Relaxed point defects in Zr4AlCoFe6 (P-3m1)

Each is one defect in a periodic cell, named by the atoms that it adds and removes. Nearby atoms may have rearranged, and its site needn't be the most stable one. Unless it was free, the lattice is the bulk crystal's, which may come from another functional.

One Zr vacancy (Al8Co8Fe48Zr31, net moment 0.7 μB), relaxed in r2SCAN:
95
Lattice="5.0361 -8.7228 0 -10.0722 0 0 0 0 -16.4133" pbc="T T T"
Al -5.036 -8.713 -16.409
Al -7.546 -4.366 -16.409
Al -2.526 -4.366 -16.409
Al -5.036 0 -16.405
Zr 0 -5.822 -15.915
Zr -7.548 -1.451 -15.915
Zr -2.524 -1.451 -15.915
Zr -5.036 -5.815 -15.603
Fe -3.763 -8.022 -14.332
Fe -1.28 -7.984 -14.319
Fe 1.28 -7.984 -14.319
Fe 3.763 -8.022 -14.332
Fe -2.488 -5.814 -14.332
Fe 2.488 -5.814 -14.332
Fe -6.311 -3.609 -14.332
Fe -3.761 -3.609 -14.332
Fe -1.239 -3.623 -14.335
Fe 1.239 -3.623 -14.335
Fe -5.036 -1.479 -14.319
Fe 0 -1.477 -14.335
Zr 0 -5.845 -12.806
Zr -7.529 -1.439 -12.806
Zr -2.543 -1.439 -12.806
Co -2.498 -4.35 -12.315
Co 2.498 -4.35 -12.315
Co -5.036 0 -12.314
Co 0 -0.023 -12.315
Zr -2.745 -7.138 -11.892
Zr 2.745 -7.138 -11.892
Zr -5.036 -3.169 -11.892
Zr 0 -2.908 -11.798
Fe -5.036 -7.25 -10.266
Fe 0 -7.255 -10.325
Fe -6.279 -5.098 -10.266
Fe -3.793 -5.098 -10.266
Fe -1.248 -5.096 -10.297
Fe 1.248 -5.096 -10.297
Fe -7.553 -2.894 -10.297
Fe -2.52 -2.894 -10.297
Fe -8.801 -0.732 -10.297
Fe -6.308 -0.734 -10.325
Fe -3.765 -0.734 -10.325
Fe -1.271 -0.732 -10.297
Zr -2.522 -7.267 -8.758
Zr 2.522 -7.267 -8.758
Zr -5.036 -2.912 -8.758
Zr 0 -2.908 -8.708
Al -2.515 -4.36 -8.203
Al 2.515 -4.36 -8.203
Al -5.036 0 -8.23
Al 0 -0.004 -8.203
Zr -5.036 -5.815 -7.679
Zr 0 -5.819 -7.704
Zr -7.551 -1.452 -7.704
Zr -2.521 -1.452 -7.704
Fe -3.764 -7.986 -6.122
Fe -1.272 -7.988 -6.13
Fe 1.272 -7.988 -6.13
Fe 3.764 -7.986 -6.122
Fe -2.519 -5.832 -6.122
Fe 2.519 -5.832 -6.122
Fe -6.28 -3.628 -6.122
Fe -3.792 -3.628 -6.122
Fe -1.247 -3.628 -6.115
Fe 1.247 -3.628 -6.115
Fe -5.036 -1.469 -6.13
Fe 0 -1.467 -6.115
Zr -5.036 -5.815 -4.604
Zr 0 -5.819 -4.61
Zr -7.551 -1.452 -4.61
Zr -2.522 -1.452 -4.61
Co 5.036 -8.722 -4.097
Co -2.519 -4.362 -4.097
Co 2.519 -4.362 -4.097
Co -5.036 0 -4.11
Zr -2.519 -7.269 -3.592
Zr 2.519 -7.269 -3.592
Zr -5.036 -2.908 -3.592
Zr 0 -2.908 -3.59
Fe 0 -7.256 -2.082
Fe -5.036 -7.239 -2.068
Fe -6.269 -5.104 -2.068
Fe -3.803 -5.104 -2.068
Fe -1.25 -5.097 -2.083
Fe 1.25 -5.097 -2.083
Fe -7.551 -2.896 -2.083
Fe -2.521 -2.896 -2.083
Fe -8.802 -0.73 -2.083
Fe -6.306 -0.733 -2.082
Fe -3.766 -0.733 -2.082
Fe -1.271 -0.73 -2.083
Zr -2.546 -7.253 -0.496
Zr 2.546 -7.253 -0.496
Zr -5.036 -2.94 -0.496
Zr 0 -2.908 -0.493

One Fe vacancy (Al8Co8Fe47Zr32, net moment 1.6 μB), relaxed in r2SCAN:
95
Lattice="5.0361 -8.7228 0 -10.0722 0 0 0 0 -16.4133" pbc="T T T"
Al -0.01 -8.717 -16.385
Al -2.52 -4.36 -16.411
Al 2.514 -4.359 -16.41
Al -0.002 0.001 -16.411
Zr -5.026 -5.821 -15.903
Zr 0.004 -5.786 -15.932
Zr -7.577 -1.472 -15.932
Zr -2.526 -1.449 -15.891
Fe -3.762 -8.003 -14.308
Fe 1.259 -7.991 -14.294
Fe 3.742 -7.986 -14.335
Fe -2.505 -5.825 -14.308
Fe 2.514 -5.832 -14.326
Fe -6.282 -3.623 -14.326
Fe -3.803 -3.609 -14.335
Fe -1.257 -3.629 -14.319
Fe 1.24 -3.624 -14.319
Fe -5.04 -1.457 -14.294
Fe -0.004 -1.459 -14.319
Zr -5.013 -5.828 -12.817
Zr 0.006 -5.807 -12.809
Zr -7.558 -1.464 -12.809
Zr -2.535 -1.444 -12.803
Co -0.023 -8.709 -12.338
Co -2.515 -4.368 -12.321
Co 2.519 -4.362 -12.317
Co -10.065 0 -12.321
Zr -2.5 -7.279 -11.771
Zr 2.52 -7.263 -11.802
Zr -5.04 -2.912 -11.802
Zr -0.012 -2.9 -11.803
Fe -5.028 -7.261 -10.304
Fe 0.009 -7.267 -10.3
Fe -6.281 -5.096 -10.3
Fe -3.779 -5.099 -10.304
Fe -1.24 -5.1 -10.293
Fe 1.244 -5.098 -10.297
Fe -7.553 -2.89 -10.297
Fe -2.52 -2.892 -10.298
Fe -8.794 -0.738 -10.293
Fe -6.292 -0.735 -10.3
Fe -3.753 -0.741 -10.27
Fe -1.274 -0.733 -10.298
Zr -2.514 -7.271 -8.705
Zr 2.521 -7.27 -8.719
Zr -5.034 -2.909 -8.719
Zr 0.003 -2.91 -8.721
Al -7.551 -4.363 -8.211
Al -2.515 -4.362 -8.211
Al -5.036 0 -8.206
Al 0.002 -0.002 -8.211
Zr -5.034 -5.816 -7.697
Zr 0.003 -5.815 -7.698
Zr -7.553 -1.456 -7.698
Zr -2.515 -1.455 -7.696
Fe -3.765 -7.99 -6.124
Fe -1.269 -7.99 -6.122
Fe 1.272 -7.99 -6.121
Fe 3.766 -7.989 -6.12
Fe -2.518 -5.829 -6.124
Fe 2.518 -5.83 -6.12
Fe -6.282 -3.627 -6.12
Fe -3.789 -3.629 -6.12
Fe -1.245 -3.628 -6.123
Fe 1.248 -3.628 -6.121
Fe -5.034 -1.468 -6.121
Fe 0.002 -1.469 -6.123
Zr -5.041 -5.812 -4.607
Zr 0.001 -5.815 -4.61
Zr -7.553 -1.455 -4.61
Zr -2.519 -1.453 -4.61
Co -0.002 -8.722 -4.098
Co -2.52 -4.359 -4.106
Co 2.517 -4.361 -4.1
Co -0.003 0 -4.106
Zr -2.52 -7.268 -3.622
Zr 2.511 -7.267 -3.596
Zr -5.041 -2.903 -3.596
Zr 0.001 -2.908 -3.6
Fe -5.039 -7.255 -2.087
Fe -0.008 -7.257 -2.073
Fe -6.284 -5.095 -2.081
Fe -3.791 -5.093 -2.087
Fe -1.251 -5.087 -2.095
Fe 1.242 -5.092 -2.084
Fe -7.559 -2.891 -2.084
Fe -2.522 -2.89 -2.087
Fe -8.81 -0.734 -2.095
Fe -6.31 -0.726 -2.073
Fe -3.768 -0.732 -2.086
Fe -1.277 -0.733 -2.087
Zr -2.544 -7.254 -0.588
Zr 2.508 -7.271 -0.51
Zr -5.039 -2.898 -0.51
Zr -0.01 -2.902 -0.509

One Co vacancy (Al8Co7Fe48Zr32, net moment 2.2 μB), relaxed in r2SCAN:
95
Lattice="5.0361 -8.7228 0 -10.0722 0 0 0 0 -16.4133" pbc="T T T"
Al -7.552 -4.36 -16.411
Al -2.52 -4.36 -16.411
Al -5.036 -0.003 -16.411
Al 0 0 -16.369
Zr -5.036 -5.823 -15.888
Zr 0 -5.815 -15.912
Zr -7.561 -1.45 -15.888
Zr -2.511 -1.45 -15.888
Fe -3.756 -7.984 -14.283
Fe -1.277 -7.986 -14.334
Fe 1.277 -7.986 -14.334
Fe 3.756 -7.984 -14.283
Fe -2.518 -5.836 -14.334
Fe 2.518 -5.836 -14.334
Fe -6.293 -3.633 -14.309
Fe -3.78 -3.633 -14.309
Fe -1.241 -3.624 -14.334
Fe 1.241 -3.624 -14.334
Fe -5.036 -1.457 -14.309
Fe 0 -1.478 -14.283
Zr -5.036 -5.783 -12.805
Zr 0 -5.815 -12.837
Zr -7.526 -1.47 -12.805
Zr -2.546 -1.47 -12.805
Co -2.518 -4.361 -12.31
Co 2.518 -4.361 -12.31
Co -5.036 0 -12.31
Zr -2.49 -7.253 -11.815
Zr 2.49 -7.253 -11.815
Zr -5.036 -2.908 -11.783
Zr 0 -2.94 -11.815
Fe 0 -7.266 -10.311
Fe -5.036 -7.245 -10.337
Fe -6.277 -5.099 -10.286
Fe -3.795 -5.099 -10.286
Fe -1.257 -5.09 -10.311
Fe 1.257 -5.09 -10.311
Fe -7.554 -2.887 -10.286
Fe -2.518 -2.887 -10.286
Fe -8.793 -0.739 -10.337
Fe -6.313 -0.737 -10.286
Fe -3.759 -0.737 -10.286
Fe -1.28 -0.739 -10.337
Zr -2.525 -7.273 -8.732
Zr 2.525 -7.273 -8.732
Zr -5.036 -2.908 -8.708
Zr 0 -2.9 -8.732
Al 0 0 -8.251
Al 0 -8.72 -8.209
Al -2.516 -4.363 -8.209
Al 2.516 -4.363 -8.209
Zr -5.036 -5.815 -7.691
Zr 0 -5.815 -7.707
Zr -7.554 -1.454 -7.691
Zr -2.518 -1.454 -7.691
Fe -3.77 -7.992 -6.138
Fe -1.273 -7.988 -6.122
Fe 1.273 -7.988 -6.122
Fe 3.77 -7.992 -6.138
Fe -2.518 -5.831 -6.122
Fe 2.518 -5.831 -6.122
Fe -6.283 -3.627 -6.119
Fe -3.79 -3.627 -6.119
Fe -1.245 -3.626 -6.122
Fe 1.245 -3.626 -6.122
Fe -5.036 -1.468 -6.119
Fe 0 -1.461 -6.138
Zr -5.036 -5.821 -4.607
Zr 0 -5.815 -4.611
Zr -7.559 -1.451 -4.607
Zr -2.513 -1.451 -4.607
Co -2.518 -4.361 -4.103
Co 2.518 -4.361 -4.103
Co -5.036 0 -4.103
Co 0 0 -4.103
Zr -2.523 -7.272 -3.599
Zr 2.523 -7.272 -3.599
Zr -5.036 -2.908 -3.595
Zr 0 -2.902 -3.599
Fe -5.036 -7.261 -2.068
Fe 0 -7.255 -2.087
Fe -6.281 -5.097 -2.084
Fe -3.791 -5.097 -2.084
Fe -1.247 -5.096 -2.087
Fe 1.247 -5.096 -2.087
Fe -7.555 -2.891 -2.084
Fe -2.518 -2.891 -2.084
Fe -8.807 -0.731 -2.068
Fe -6.309 -0.735 -2.084
Fe -3.763 -0.735 -2.084
Fe -1.266 -0.731 -2.068
Zr -2.518 -7.269 -0.516
Zr 2.518 -7.269 -0.516
Zr -5.036 -2.908 -0.499
Zr 0 -2.907 -0.516

One Al vacancy (Al7Co8Fe48Zr32), relaxed in r2SCAN:
95
Lattice="5.0361 -8.7228 0 -10.0722 0 0 0 0 -16.4133" pbc="T T T"
Zr -5.036 -5.836 -15.908
Zr 0 -5.815 -15.927
Zr -7.572 -1.443 -15.908
Zr -2.5 -1.443 -15.908
Fe -3.788 -8.002 -14.369
Fe 3.788 -8.002 -14.369
Fe 0 -1.442 -14.369
Fe -1.28 -7.987 -14.334
Fe 1.28 -7.987 -14.334
Fe -2.521 -5.838 -14.334
Fe 2.521 -5.838 -14.334
Fe -6.286 -3.629 -14.333
Fe -3.786 -3.629 -14.333
Fe -1.241 -3.621 -14.334
Fe 1.241 -3.621 -14.334
Fe -5.036 -1.464 -14.333
Zr -5.036 -5.813 -12.821
Zr 0 -5.815 -12.827
Zr -7.552 -1.455 -12.821
Zr -2.52 -1.455 -12.821
Co -2.519 -4.361 -12.319
Co 2.519 -4.361 -12.319
Co -5.036 -0.001 -12.319
Co 0 0 -12.33
Zr -2.519 -7.27 -11.811
Zr 2.519 -7.27 -11.811
Zr -5.036 -2.908 -11.808
Zr 0 -2.906 -11.811
Fe -5.036 -7.258 -10.301
Fe 0 -7.255 -10.301
Fe -6.283 -5.097 -10.297
Fe -3.79 -5.097 -10.297
Fe -1.247 -5.095 -10.301
Fe 1.247 -5.095 -10.301
Fe -7.555 -2.893 -10.297
Fe -2.517 -2.893 -10.297
Fe -8.803 -0.733 -10.301
Fe -6.308 -0.734 -10.297
Fe -3.764 -0.734 -10.297
Fe -1.269 -0.733 -10.301
Zr -2.518 -7.269 -8.718
Zr 2.518 -7.269 -8.718
Zr -5.036 -2.908 -8.718
Zr 0 -2.908 -8.718
Al -2.518 -4.361 -8.207
Al 2.518 -4.361 -8.207
Al -5.036 0 -8.207
Al 0 0 -8.207
Zr -5.036 -5.815 -7.695
Zr 0 -5.815 -7.696
Zr -7.554 -1.454 -7.695
Zr -2.518 -1.454 -7.695
Fe -3.767 -7.99 -6.112
Fe -1.272 -7.989 -6.116
Fe 1.272 -7.989 -6.116
Fe 3.767 -7.99 -6.112
Fe -2.519 -5.83 -6.116
Fe 2.519 -5.83 -6.116
Fe -6.283 -3.628 -6.112
Fe -3.789 -3.628 -6.112
Fe -1.247 -3.626 -6.116
Fe 1.247 -3.626 -6.116
Fe -5.036 -1.467 -6.112
Fe 0 -1.465 -6.112
Zr -5.036 -5.816 -4.603
Zr 0 -5.815 -4.606
Zr -7.555 -1.453 -4.603
Zr -2.517 -1.453 -4.603
Co -2.518 -4.362 -4.093
Co 2.518 -4.362 -4.093
Co -5.036 0.001 -4.093
Co 0 0 -4.082
Zr -2.516 -7.268 -3.592
Zr 2.516 -7.268 -3.592
Zr -5.036 -2.908 -3.586
Zr 0 -2.909 -3.592
Fe 0 -7.259 -2.081
Fe -6.277 -5.103 -2.079
Fe -3.796 -5.103 -2.079
Fe -1.25 -5.093 -2.081
Fe 1.25 -5.093 -2.081
Fe -7.557 -2.884 -2.079
Fe -2.515 -2.884 -2.079
Fe -6.317 -0.736 -2.079
Fe -3.755 -0.736 -2.079
Fe -5.036 -7.282 -2.043
Fe -8.824 -0.721 -2.043
Fe -1.248 -0.721 -2.043
Zr -2.537 -7.28 -0.505
Zr 2.537 -7.28 -0.505
Zr -5.036 -2.908 -0.488
Zr 0 -2.885 -0.505
Al -2.518 -4.361 0
Al 2.518 -4.361 0
Al -5.036 0 0
